Relaxed structures from a DFT study of GeH4 adsorbed on Si(100)-(2×1), with one H on each dimer atom

They can include metastable forms and reference structures, such as a clean host or a free molecule. Learned potentials proposed many of the starting structures, and made any amorphous part.

A slab (GeH28Si56), relaxed in r2SCAN+rVV10 with the first 32 atoms held:
85
Lattice="10.8715 0 0 0 10.8715 0 0 0 27" pbc="T T F"
H 0.806 0.806 5.006
H 6.239 0.804 5
H 1.912 1.912 5.006
H 7.35 1.914 5
H 3.524 3.524 5.006
H 8.957 3.522 5
H 4.63 4.63 5.006
H 10.068 4.632 5
H 0.804 6.239 5
H 6.242 6.242 5.006
H 7.348 7.348 5.006
H 1.914 7.35 5
H 3.522 8.957 5
H 8.959 8.959 5.006
H 4.632 10.068 5
H 10.066 10.066 5.006
Si 0 0 5.928
Si 5.436 0 5.928
Si 2.718 2.718 5.928
Si 8.154 2.718 5.928
Si 0 5.436 5.928
Si 5.436 5.436 5.928
Si 2.718 8.154 5.928
Si 8.154 8.154 5.928
Si 4.077 1.359 7.287
Si 9.513 1.359 7.287
Si 1.359 4.077 7.287
Si 6.795 4.077 7.287
Si 4.077 6.795 7.287
Si 9.513 6.795 7.287
Si 1.359 9.513 7.287
Si 6.795 9.513 7.287
Si 8.131 0.023 8.643
Si 5.458 2.695 8.643
Si 10.849 2.742 8.644
Si 8.179 5.413 8.643
Si 2.694 5.459 8.644
Si 0.024 8.129 8.644
Si 5.413 8.177 8.643
Si 2.741 10.849 8.644
Si 1.36 1.361 9.918
Si 4.075 4.076 9.918
Si 6.797 6.795 9.916
Si 9.512 9.51 9.916
Si 6.795 1.359 10.082
Si 9.516 4.079 10.086
Si 1.357 6.792 10.086
Si 4.076 9.512 10.083
Si 2.715 2.721 11.239
Si 5.438 5.434 11.228
Si 8.155 8.152 11.235
Si 0.001 10.869 11.228
Si 5.435 -0.001 11.481
Si 8.155 2.719 11.48
Si 0.002 5.435 11.495
Si 2.717 8.152 11.483
Si 9.589 1.281 12.715
Si 4.001 1.433 12.723
Si 1.436 3.999 12.742
Si 6.721 4.154 12.72
Si 4.156 6.717 12.719
Si 9.435 6.872 12.735
Si 6.869 9.436 12.722
Si 1.281 9.587 12.722
Si 2.213 0.501 13.942
Si 0.506 2.197 13.943
Si 4.937 3.219 13.94
Si 3.241 4.925 13.942
Si 7.64 5.944 13.945
Si 5.94 7.648 13.941
Si 10.358 8.672 13.943
Si 8.655 10.371 13.937
H 2.588 0.122 15.336
H 0.112 2.543 15.339
H 5.316 2.844 15.335
H 2.901 5.312 15.343
H 0.063 5.427 15.335
H 8.003 5.565 15.342
H 5.558 8.024 15.335
H 10.731 8.317 15.344
H 8.28 10.752 15.331
Ge 0.315 5.469 16.838
H 1.143 6.699 17.178
H 1.068 4.217 17.26
H 9.85 5.534 17.563

A slab (GeH28Si56), relaxed in r2SCAN+rVV10 with the first 32 atoms held:
85
Lattice="10.8715 0 0 0 10.8715 0 0 0 27" pbc="T T F"
H 0.806 0.806 5.006
H 6.239 0.804 5
H 1.912 1.912 5.006
H 7.35 1.914 5
H 3.524 3.524 5.006
H 8.957 3.522 5
H 4.63 4.63 5.006
H 10.068 4.632 5
H 0.804 6.239 5
H 6.242 6.242 5.006
H 7.348 7.348 5.006
H 1.914 7.35 5
H 3.522 8.957 5
H 8.959 8.959 5.006
H 4.632 10.068 5
H 10.066 10.066 5.006
Si 0 0 5.928
Si 5.436 0 5.928
Si 2.718 2.718 5.928
Si 8.154 2.718 5.928
Si 0 5.436 5.928
Si 5.436 5.436 5.928
Si 2.718 8.154 5.928
Si 8.154 8.154 5.928
Si 4.077 1.359 7.287
Si 9.513 1.359 7.287
Si 1.359 4.077 7.287
Si 6.795 4.077 7.287
Si 4.077 6.795 7.287
Si 9.513 6.795 7.287
Si 1.359 9.513 7.287
Si 6.795 9.513 7.287
Si 8.131 0.025 8.644
Si 5.46 2.695 8.643
Si 10.848 2.741 8.644
Si 8.177 5.412 8.644
Si 2.695 5.459 8.643
Si 0.023 8.131 8.643
Si 5.413 8.177 8.643
Si 2.741 10.849 8.644
Si 1.357 1.359 9.918
Si 4.079 4.078 9.917
Si 6.795 6.793 9.918
Si 9.514 9.515 9.917
Si 6.798 1.363 10.085
Si 9.511 4.075 10.087
Si 1.358 6.793 10.083
Si 4.077 9.513 10.083
Si 10.87 0.002 11.236
Si 2.718 2.719 11.229
Si 5.438 5.434 11.236
Si 8.154 8.154 11.229
Si 5.439 0.003 11.48
Si 8.155 2.719 11.495
Si 10.87 5.434 11.485
Si 2.717 8.152 11.481
Si 9.591 1.282 12.737
Si 4.003 1.437 12.718
Si 1.437 3.999 12.723
Si 6.718 4.155 12.737
Si 4.15 6.719 12.722
Si 9.435 6.872 12.723
Si 6.873 9.439 12.718
Si 1.283 9.586 12.722
Si 2.221 0.499 13.937
Si 0.523 2.202 13.942
Si 4.922 3.225 13.945
Si 3.222 4.93 13.943
Si 7.638 5.959 13.942
Si 5.935 7.657 13.937
Si 10.366 8.658 13.943
Si 8.661 10.358 13.945
H 2.6 0.124 15.331
H 0.18 2.574 15.345
H 5.282 2.841 15.341
H 8.211 2.776 15.323
H 2.842 5.308 15.337
H 8.01 5.616 15.345
H 5.56 8.036 15.331
H 10.743 8.278 15.337
H 8.276 10.718 15.341
Ge 8.415 2.982 16.82
H 9.482 4.042 17.043
H 8.861 1.669 17.447
H 7.105 3.436 17.444

A slab (GeH28Si56), relaxed in r2SCAN+rVV10 with the first 32 atoms held:
85
Lattice="10.8715 0 0 0 10.8715 0 0 0 27" pbc="T T F"
H 0.806 0.806 5.006
H 6.239 0.804 5
H 1.912 1.912 5.006
H 7.35 1.914 5
H 3.524 3.524 5.006
H 8.957 3.522 5
H 4.63 4.63 5.006
H 10.068 4.632 5
H 0.804 6.239 5
H 6.242 6.242 5.006
H 7.348 7.348 5.006
H 1.914 7.35 5
H 3.522 8.957 5
H 8.959 8.959 5.006
H 4.632 10.068 5
H 10.066 10.066 5.006
Si 0 0 5.928
Si 5.436 0 5.928
Si 2.718 2.718 5.928
Si 8.154 2.718 5.928
Si 0 5.436 5.928
Si 5.436 5.436 5.928
Si 2.718 8.154 5.928
Si 8.154 8.154 5.928
Si 4.077 1.359 7.287
Si 9.513 1.359 7.287
Si 1.359 4.077 7.287
Si 6.795 4.077 7.287
Si 4.077 6.795 7.287
Si 9.513 6.795 7.287
Si 1.359 9.513 7.287
Si 6.795 9.513 7.287
Si 8.129 0.024 8.643
Si 5.458 2.695 8.644
Si 10.849 2.742 8.644
Si 8.178 5.413 8.643
Si 2.694 5.458 8.644
Si 0.024 8.129 8.643
Si 5.412 8.179 8.643
Si 2.741 10.85 8.644
Si 1.36 1.36 9.92
Si 4.075 4.075 9.919
Si 6.796 6.796 9.915
Si 9.511 9.511 9.914
Si 6.792 1.359 10.085
Si 9.514 4.077 10.085
Si 1.359 6.793 10.085
Si 4.077 9.515 10.085
Si 2.717 2.718 11.241
Si 5.437 5.437 11.228
Si 8.153 8.154 11.232
Si 10.87 10.87 11.228
Si 5.434 0.002 11.49
Si 8.153 2.718 11.483
Si 0.001 5.435 11.49
Si 2.717 8.154 11.483
Si 9.588 1.28 12.719
Si 3.998 1.437 12.737
Si 1.434 3.999 12.737
Si 6.717 4.156 12.721
Si 4.156 6.719 12.719
Si 9.435 6.872 12.725
Si 6.871 9.436 12.725
Si 1.28 9.59 12.721
Si 2.204 0.503 13.949
Si 0.498 2.205 13.947
Si 4.933 3.23 13.948
Si 3.229 4.935 13.944
Si 7.645 5.943 13.943
Si 5.942 7.646 13.943
Si 10.364 8.662 13.943
Si 8.661 10.365 13.942
H 2.574 0.107 15.34
H 0.091 2.574 15.335
H 5.328 2.86 15.339
H 2.857 5.34 15.332
H 8.022 5.562 15.337
H 5.561 8.022 15.337
H 10.744 8.285 15.337
H 8.284 10.745 15.336
H 2.705 2.616 16.373
H 1.304 4.233 17.63
Ge 2.524 3.33 17.706
H 3.763 4.164 17.993
H 2.33 2.297 18.806
